Relaxed surfaces of Y4N3 (R-3m)

Miller indices refer to the conventional cell with roughly a = 3.5 Å, c = 34.5 Å. A slab's termination, or an adsorbate's site, needn't be the most stable one. Unless it was free, the lattice is the bulk crystal's, which may come from another functional.

A (0001) slab (3 N and 4 Y atoms), relaxed in r2SCAN:
7
Lattice="3.488 0 0 -1.744 3.0207 0 0 0 23.5138" pbc="T T F"
Y 0 0 7.637
N 1.744 1.007 8.864
Y 0 2.014 10.397
N 0 0 11.757
Y 1.744 1.007 13.117
N 0 2.014 14.65
Y 0 0 15.877

A (0 1 -1 11) slab (15 N and 20 Y atoms), relaxed in r2SCAN:
35
Lattice="3.488 0 0 1.744 15.988 0 0 0 25.347" pbc="T T F"
Y 1.744 6.202 7.631
N 3.488 7.642 7.914
Y 1.744 9.426 8.269
N 3.488 11.084 8.495
Y 1.744 12.678 8.729
Y 3.488 0.068 8.92
N 3.488 14.571 8.955
Y 3.488 3.895 9.708
N 1.744 5.49 9.846
Y 3.488 7.299 10.319
N 1.744 8.972 10.541
Y 3.488 10.669 10.866
N 1.744 12.446 11.069
Y 3.488 14.056 11.239
Y 1.744 1.783 11.864
N 3.488 3.393 12.028
Y 1.744 5.168 12.389
N 3.488 6.865 12.673
Y 1.744 8.562 12.958
N 3.488 10.336 13.319
Y 1.744 11.946 13.483
Y 1.744 15.661 14.108
N 1.744 1.284 14.278
Y 3.488 3.061 14.481
N 1.744 4.758 14.806
Y 3.488 6.431 15.028
N 1.744 8.24 15.501
Y 3.488 9.835 15.639
Y 3.488 13.662 16.427
N 1.744 15.147 16.392
Y 1.744 1.052 16.618
N 3.488 2.645 16.852
Y 1.744 4.304 17.078
N 3.488 6.088 17.433
Y 1.744 7.528 17.716

A (01-18) slab (15 N and 20 Y atoms), relaxed in r2SCAN:
35
Lattice="3.488 0 0 0 14.0651 0 0 0 25.4533" pbc="T T F"
Y 0 3.272 7.603
N 1.744 1.809 7.849
Y 0 7.346 7.843
N 1.744 8.839 7.887
Y 0 10.66 7.941
N 1.744 12.349 7.91
Y 0 13.968 7.899
N 0 0.044 10.245
Y 1.744 1.675 10.186
N 0 7.083 10.178
Y 1.744 5.511 10.284
Y 1.744 8.914 10.315
N 0 10.596 10.258
Y 1.744 12.316 10.308
N 1.744 5.359 12.67
Y 0 7.169 12.73
N 1.744 8.875 12.727
Y 0 10.581 12.723
Y 0 13.98 12.665
Y 0 3.77 12.788
N 1.744 12.392 12.784
Y 1.744 5.434 15.146
Y 1.744 8.836 15.138
N 0 3.641 15.208
N 0 7.154 15.195
Y 1.744 12.239 15.169
Y 1.744 2.01 15.267
N 0 10.667 15.275
N 1.744 5.401 17.544
Y 0 7.091 17.512
N 1.744 1.877 17.604
Y 0 3.783 17.554
N 1.744 8.912 17.566
Y 0 10.405 17.61
Y 0 0.414 17.851

A (01-15) slab (12 N and 16 Y atoms), relaxed in r2SCAN:
28
Lattice="3.488 0 0 1.744 12.5812 0 0 0 25.8546" pbc="T T F"
Y 3.488 3.54 7.587
N 1.744 2.193 8.13
Y 3.488 0.388 8.585
N 3.488 11.395 8.917
Y 1.744 9.745 9.244
N 3.488 7.987 9.564
Y 1.744 6.488 9.713
Y 1.744 2.612 10.46
N 3.488 1.009 10.865
Y 3.488 11.841 11.25
N 1.744 10.151 11.539
Y 3.488 8.5 11.897
N 1.744 6.691 12.175
Y 3.488 5.19 12.591
Y 3.488 1.348 13.264
N 3.488 12.428 13.68
Y 1.744 10.619 13.958
N 3.488 8.968 14.316
Y 1.744 7.278 14.605
N 3.488 5.529 14.99
Y 1.744 3.926 15.395
Y 1.744 0.05 16.142
N 1.744 11.132 16.291
Y 3.488 9.374 16.61
N 1.744 7.724 16.938
Y 3.488 6.149 17.269
N 1.744 4.344 17.725
Y 3.488 2.998 18.268
